Relaxed structures: Pm-3m TbHg(111) on Pnnm OsAs2(010)

2 cells of TbHg(111) on 3 of OsAs2(010), with [10-1] along [100]; the film is strained by +3.6% and +0.4% in the plane and −1.0% along its normal. The learned potential PET-MAD placed the film on the substrate, for up to three pairs of terminations. DFT then relaxed up to 6 Å on each side of the interface, with the rest of the substrate held and the rest of the film rigid, and the same atoms of each slab alone.

The interface (48 As, 12 Hg, 24 Os and 12 Tb atoms), relaxed in r2SCAN+rVV10:
96
Lattice="0 5.4111 0 -9.0822 0 0 0 0 50.4" pbc="T T F"
As -6.056 4.473 7.118
As -3.029 4.473 7.118
As -0.002 4.473 7.118
Os -7.572 2.79 8.134
Os -4.545 2.79 8.134
Os -1.517 2.79 8.134
As -9.08 0.958 8.818
As -6.053 0.958 8.818
As -3.026 0.958 8.818
As -7.566 3.623 10.307
As -4.539 3.623 10.307
As -1.511 3.623 10.307
Os -6.054 0.006 11.114
Os -3.026 0.006 11.114
Os 0.001 0.006 11.114
As -7.567 1.75 11.949
As -4.54 1.75 11.949
As -1.513 1.75 11.949
As -6.055 4.488 13.373
As -3.027 4.488 13.373
As 0 4.488 13.373
Os -7.569 2.706 14.202
Os -4.541 2.706 14.202
Os -1.514 2.706 14.202
As -6.055 0.923 15.03
As -3.027 0.923 15.03
As 0 0.923 15.03
As -7.569 3.629 16.471
As -4.541 3.629 16.471
As -1.514 3.629 16.471
Os -6.055 0 17.3
Os -3.027 0 17.3
Os 0 0 17.3
As -7.569 1.782 18.129
As -4.541 1.782 18.129
As -1.514 1.782 18.129
As -6.055 4.488 19.57
As -3.027 4.488 19.57
As 0 4.488 19.57
Os -7.569 2.706 20.398
Os -4.541 2.706 20.398
Os -1.514 2.706 20.398
As -6.055 0.923 21.227
As -3.027 0.923 21.227
As 0 0.923 21.227
As -7.569 3.629 22.668
As -4.541 3.629 22.668
As -1.514 3.629 22.668
Os -6.055 0 23.497
Os -3.027 0 23.497
Os 0 0 23.497
As -7.569 1.782 24.325
As -4.541 1.782 24.325
As -1.514 1.782 24.325
As -9.079 4.479 25.757
As -6.057 4.491 25.783
As -3.027 4.484 25.751
Os -1.515 2.701 26.545
Os -7.556 2.702 26.608
Os -4.549 2.711 26.623
As -3.026 0.925 27.41
As -0.005 0.909 27.439
As -6.049 0.935 27.473
As -1.511 3.603 28.765
As -7.566 3.68 28.856
As -4.559 3.744 28.88
Os -9.075 5.356 29.678
Os -2.957 5.38 29.656
Os -6.119 0.06 29.805
As -7.677 1.83 30.481
As -4.378 1.771 30.599
Tb -1.3 2.459 31.2
As -1.539 5.151 31.661
Tb -4.437 4.326 31.943
Hg -7.551 4.37 32.263
Tb -6.612 1.64 33.312
Hg -3.427 1.753 33.403
Tb -1.347 4.56 34.286
Hg -0.006 1.817 35.214
Hg -4.493 4.692 35.157
Tb -7.442 4.494 35.97
Tb -3.227 1.92 36.241
Hg -6.152 1.859 37.241
Hg -1.611 4.565 37.241
Tb -0.097 1.859 38.297
Tb -4.638 4.565 38.297
Hg -3.136 1.864 39.307
Hg -7.677 4.569 39.307
Tb -6.17 1.854 40.361
Tb -1.629 4.559 40.361
Hg -0.116 1.862 41.544
Hg -4.657 4.567 41.544
Tb -3.153 1.857 42.412
Tb -7.694 4.563 42.412
Hg -6.223 1.862 43.322
Hg -1.682 4.568 43.322

The strained slab of Pm-3m TbHg(111) alone (12 Hg and 12 Tb atoms), relaxed in r2SCAN+rVV10:
24
Lattice="0 5.4111 0 -9.0822 0 0 0 0 25.6" pbc="T T F"
Tb -0.135 1.799 7.312
Tb -4.677 4.504 7.311
Hg -3.17 1.798 7.992
Hg -7.708 4.505 7.984
Tb -6.202 1.806 9.19
Tb -1.663 4.511 9.192
Hg -0.151 1.811 10.297
Hg -4.691 4.52 10.297
Tb -3.197 1.811 11.22
Tb -7.737 4.515 11.213
Hg -6.225 1.81 12.319
Hg -1.684 4.516 12.319
Tb -0.17 1.81 13.376
Tb -4.711 4.516 13.376
Hg -3.21 1.815 14.385
Hg -7.751 4.521 14.385
Tb -6.244 1.805 15.439
Tb -1.703 4.511 15.439
Hg -0.189 1.813 16.622
Hg -4.73 4.519 16.622
Tb -3.227 1.808 17.49
Tb -7.768 4.514 17.49
Hg -6.297 1.814 18.4
Hg -1.756 4.519 18.4

The interface (48 As, 12 Hg, 24 Os and 12 Tb atoms), relaxed in r2SCAN+rVV10:
96
Lattice="0 5.4111 0 -9.0822 0 0 0 0 50.4" pbc="T T F"
As -6.056 4.473 7.096
As -3.029 4.473 7.096
As -0.002 4.473 7.096
Os -7.572 2.79 8.112
Os -4.545 2.79 8.112
Os -1.517 2.79 8.112
As -9.08 0.958 8.796
As -6.053 0.958 8.796
As -3.026 0.958 8.796
As -7.566 3.623 10.284
As -4.539 3.623 10.284
As -1.511 3.623 10.284
Os -6.054 0.006 11.091
Os -3.026 0.006 11.091
Os 0.001 0.006 11.091
As -7.567 1.75 11.927
As -4.54 1.75 11.927
As -1.513 1.75 11.927
As -6.055 4.488 13.35
As -3.027 4.488 13.35
As 0 4.488 13.35
Os -7.569 2.706 14.179
Os -4.541 2.706 14.179
Os -1.514 2.706 14.179
As -6.055 0.923 15.008
As -3.027 0.923 15.008
As 0 0.923 15.008
As -7.569 3.629 16.449
As -4.541 3.629 16.449
As -1.514 3.629 16.449
Os -6.055 0 17.278
Os -3.027 0 17.278
Os 0 0 17.278
As -7.569 1.782 18.106
As -4.541 1.782 18.106
As -1.514 1.782 18.106
As -6.055 4.488 19.547
As -3.027 4.488 19.547
As 0 4.488 19.547
Os -7.569 2.706 20.376
Os -4.541 2.706 20.376
Os -1.514 2.706 20.376
As -6.055 0.923 21.205
As -3.027 0.923 21.205
As 0 0.923 21.205
As -7.569 3.629 22.645
As -4.541 3.629 22.645
As -1.514 3.629 22.645
Os -6.055 0 23.474
Os -3.027 0 23.474
Os 0 0 23.474
As -7.569 1.782 24.303
As -4.541 1.782 24.303
As -1.514 1.782 24.303
As -6.062 4.478 25.731
As -3.017 4.488 25.74
As -0.011 4.496 25.75
Os -4.532 2.719 26.547
Os -7.591 2.717 26.56
Os -1.513 2.702 26.596
As -6.064 0.935 27.382
As -3.018 0.929 27.401
As -0.012 0.93 27.424
As -4.551 3.692 28.749
As -7.58 3.677 28.799
As -1.514 3.641 28.933
Os -6.073 0.061 29.616
Os -9.057 0.024 29.724
Os -3.062 0.021 29.676
As -7.584 1.86 30.436
As -4.546 1.862 30.375
As -1.534 1.681 30.724
Hg -4.585 4.414 31.82
Tb -1.504 4.312 32.053
Hg -7.587 4.554 32.111
Tb -6.061 1.839 32.905
Hg -9.039 2.122 34.182
Hg -4.349 4.829 34.473
Tb -2.99 2.093 35.192
Tb -7.682 4.79 35.166
Hg -6.109 2.184 36.166
Hg -1.557 4.796 36.153
Tb -0.064 2.113 37.301
Tb -4.606 4.819 37.301
Hg -3.092 2.113 38.357
Hg -7.633 4.819 38.357
Tb -6.14 2.107 39.407
Tb -1.599 4.812 39.407
Hg -0.095 2.112 40.465
Hg -4.636 4.818 40.465
Tb -3.137 2.101 41.562
Tb -7.678 4.807 41.562
Hg -6.148 2.111 42.835
Hg -1.607 4.816 42.835
Tb -0.114 2.108 43.466
Tb -4.655 4.814 43.466

The strained slab of Pm-3m TbHg(111) alone (12 Hg and 12 Tb atoms), relaxed in r2SCAN+rVV10:
24
Lattice="0 5.4111 0 -9.0822 0 0 0 0 25.6" pbc="T T F"
Hg -7.632 0.13 7.267
Hg -3.092 2.852 7.266
Tb -1.623 0.144 8.106
Tb -6.165 2.836 8.107
Hg -4.652 0.134 8.984
Hg -0.111 2.848 8.986
Tb -7.695 0.135 10.18
Tb -3.153 2.833 10.18
Hg -1.646 0.128 11.205
Hg -6.185 2.842 11.206
Tb -4.679 0.13 12.229
Tb -0.138 2.836 12.229
Hg -7.706 0.13 13.285
Hg -3.165 2.836 13.285
Tb -1.672 0.124 14.335
Tb -6.213 2.829 14.335
Hg -4.709 0.129 15.393
Hg -0.168 2.835 15.393
Tb -7.751 0.118 16.49
Tb -3.21 2.824 16.49
Hg -1.681 0.128 17.764
Hg -6.222 2.833 17.764
Tb -4.729 0.125 18.394
Tb -0.188 2.831 18.394
